Relaxed point defects in AuCu5Al4Ga2O12 (P2/m)

Each is one defect in a periodic cell, named by the atoms that it adds and removes. Nearby atoms may have rearranged, and its site needn't be the most stable one. Unless it was free, the lattice is the bulk crystal's, which may come from another functional.

N in place of one O atom (Al32Au8Cu40Ga16NO95, charge -1), loosely relaxed in r2SCAN:
192
Lattice="10.0145 -8.6616 -0.0062 -10.0145 -8.6616 0.0062 -6.6892 0 -11.5082" pbc="T T T"
Cu -9.194 -12.993 -11.501
Cu -1.689 -11.562 -11.504
Cu -14.2 -10.097 -11.501
Cu -9.192 -10.102 -11.504
Cu -4.175 -10.1 -11.508
Cu 0.818 -10.102 -11.508
Au -11.695 -8.665 -11.501
Au -6.688 -8.662 -11.506
Au -1.681 -8.659 -11.508
Cu -14.189 -7.223 -11.502
Cu -9.197 -7.222 -11.501
Cu -4.185 -7.226 -11.508
Cu 0.822 -7.221 -11.51
Cu -11.704 -5.761 -11.498
Cu -6.69 -5.762 -11.505
Cu -9.199 -4.331 -11.501
Cu -6.69 -2.899 -11.505
Au -6.688 0.001 -11.506
N -4.144 -12.993 -9.692
O -4.141 -15.97 -9.625
O -6.797 -14.449 -9.629
O -9.161 -12.993 -9.625
O -11.754 -11.55 -9.619
O -6.797 -11.537 -9.629
O -1.7 -11.523 -9.621
O -9.175 -10.057 -9.616
O 0.857 -10.057 -9.621
O -4.141 -10.016 -9.625
O -9.157 -7.266 -9.615
O -4.159 -7.252 -9.619
O 0.84 -7.267 -9.623
O -11.715 -5.801 -9.615
O -6.74 -5.775 -9.621
O -1.74 -5.774 -9.625
O -9.13 -4.331 -9.631
O -4.134 -4.331 -9.634
O -6.74 -2.887 -9.621
O -4.159 -1.41 -9.619
O -11.676 -8.671 -9.509
O -6.675 -8.658 -9.518
O -1.661 -8.652 -9.516
O 3.339 -8.666 -9.524
Ga -4.995 -14.402 -8.717
Al -2.54 -12.992 -8.665
Ga -4.995 -11.584 -8.716
Al -5.013 -17.313 -8.63
Al -7.522 -12.992 -8.621
Ga -10.026 -11.536 -8.624
Ga -0.011 -11.536 -8.629
Al -12.528 -10.125 -8.624
Al -7.516 -10.131 -8.627
Al -2.512 -10.124 -8.624
Al 2.496 -10.119 -8.635
Al -10.02 -8.665 -8.624
Al -5.013 -8.672 -8.63
Al -0.005 -8.659 -8.63
Al -12.526 -7.199 -8.618
Al -7.518 -7.204 -8.629
Al -2.514 -7.198 -8.63
Al 2.498 -7.193 -8.633
Ga -10.026 -5.787 -8.623
Ga -5.017 -5.789 -8.629
Ga -0.012 -5.787 -8.63
Al -7.522 -4.331 -8.629
Al -2.515 -4.331 -8.63
Ga -5.017 -2.873 -8.629
O -5.863 -15.904 -7.661
O -5.863 -10.08 -7.661
O -13.369 -8.676 -7.73
O -8.36 -8.665 -7.735
O 1.655 -8.658 -7.742
O -3.354 -8.647 -7.736
O -3.262 -14.464 -7.618
O -5.943 -12.992 -7.606
O -0.888 -12.992 -7.636
O -8.319 -11.543 -7.627
O -3.262 -11.52 -7.618
O 1.723 -11.545 -7.638
O -10.886 -10.065 -7.632
O -0.852 -10.045 -7.636
O -10.866 -7.278 -7.629
O -5.874 -7.265 -7.638
O -0.871 -7.258 -7.638
O -8.291 -5.778 -7.632
O -3.293 -5.771 -7.634
O 1.696 -5.78 -7.633
O -5.9 -4.331 -7.625
O -0.903 -4.331 -7.624
O -3.293 -2.89 -7.634
O -5.874 -1.397 -7.638
Cu -3.337 -14.431 -5.756
Cu -5.865 -12.993 -5.757
Cu -0.849 -12.993 -5.764
Cu -3.337 -11.554 -5.756
Cu 1.661 -11.559 -5.757
Cu -5.836 -10.12 -5.771
Cu -0.84 -10.096 -5.754
Cu 4.168 -10.096 -5.758
Au -8.346 -8.668 -5.75
Au 1.668 -8.656 -5.756
Cu -5.847 -7.228 -5.752
Cu -0.842 -7.219 -5.753
Cu 4.179 -7.204 -5.778
Cu -8.354 -5.764 -5.751
Cu -3.345 -5.76 -5.751
Cu 1.658 -5.759 -5.756
Cu -5.846 -4.331 -5.752
Cu -0.845 -4.331 -5.753
Cu -3.345 -2.902 -5.751
Cu -8.357 -11.565 -5.749
Cu -10.857 -10.104 -5.746
Au -3.343 -8.654 -5.749
Cu -10.855 -7.228 -5.748
Au -3.343 -0.008 -5.749
O -0.817 -15.929 -3.866
O -3.399 -14.439 -3.868
O -5.796 -12.993 -3.878
O -0.793 -12.993 -3.887
O -8.408 -11.549 -3.864
O -3.399 -11.547 -3.868
O 1.605 -11.543 -3.877
O -5.822 -10.06 -3.872
O -0.817 -10.057 -3.865
O 4.193 -10.062 -3.87
O -5.822 -7.262 -3.864
O -0.815 -7.26 -3.863
O 4.193 -7.264 -3.878
O -8.41 -5.781 -3.87
O -3.398 -5.775 -3.866
O 1.607 -5.775 -3.87
O -5.794 -4.331 -3.88
O -0.79 -4.331 -3.877
O -3.397 -2.887 -3.866
O -0.815 -1.403 -3.863
O -8.34 -8.665 -3.76
O -3.332 -8.659 -3.759
O 1.675 -8.658 -3.766
O 6.683 -8.665 -3.765
Ga -1.672 -14.448 -2.877
Al -4.176 -12.993 -2.877
Al 0.828 -12.993 -2.883
Ga -6.678 -11.536 -2.879
Ga -1.672 -11.538 -2.877
Ga 3.331 -11.538 -2.878
Al -9.184 -10.124 -2.87
Al -4.178 -10.122 -2.876
Al 0.83 -10.122 -2.877
Al 5.836 -10.125 -2.877
Al -6.68 -8.662 -2.875
Al -1.674 -8.661 -2.874
Al 3.334 -8.662 -2.881
Al 8.341 -8.663 -2.88
Al -9.185 -7.201 -2.871
Al -4.179 -7.199 -2.871
Al 0.831 -7.199 -2.876
Al 5.836 -7.201 -2.883
Ga -6.683 -5.786 -2.871
Ga -1.674 -5.786 -2.872
Ga 3.336 -5.788 -2.885
Al -4.179 -4.331 -2.872
Al 0.831 -4.331 -2.876
Ga -1.674 -2.876 -2.872
O -10.029 -8.664 -1.982
O -5.024 -8.663 -1.985
O -0.015 -8.659 -1.988
O 4.991 -8.66 -1.991
O -2.532 -15.924 -1.887
O 0.052 -14.438 -1.888
O -2.558 -12.992 -1.872
O 2.447 -12.992 -1.899
O -4.955 -11.548 -1.882
O 0.052 -11.546 -1.888
O 5.06 -11.548 -1.887
O -7.537 -10.063 -1.884
O -2.532 -10.061 -1.887
O 2.474 -10.058 -1.893
O -7.54 -7.265 -1.887
O -2.532 -7.261 -1.883
O 2.477 -7.26 -1.89
O -4.955 -5.775 -1.881
O 0.053 -5.774 -1.881
O 5.06 -5.776 -1.888
O -2.557 -4.331 -1.869
O 2.452 -4.331 -1.877
O 0.053 -2.887 -1.882
O -2.532 -1.4 -1.883
Cu -0.015 -14.412 0.001
Cu 2.494 -12.992 -0.008
Cu -5.007 -11.561 0.004
Cu -0.015 -11.573 0.001
Cu 5.007 -5.762 -0.002
Cu 2.504 -4.331 -0.001
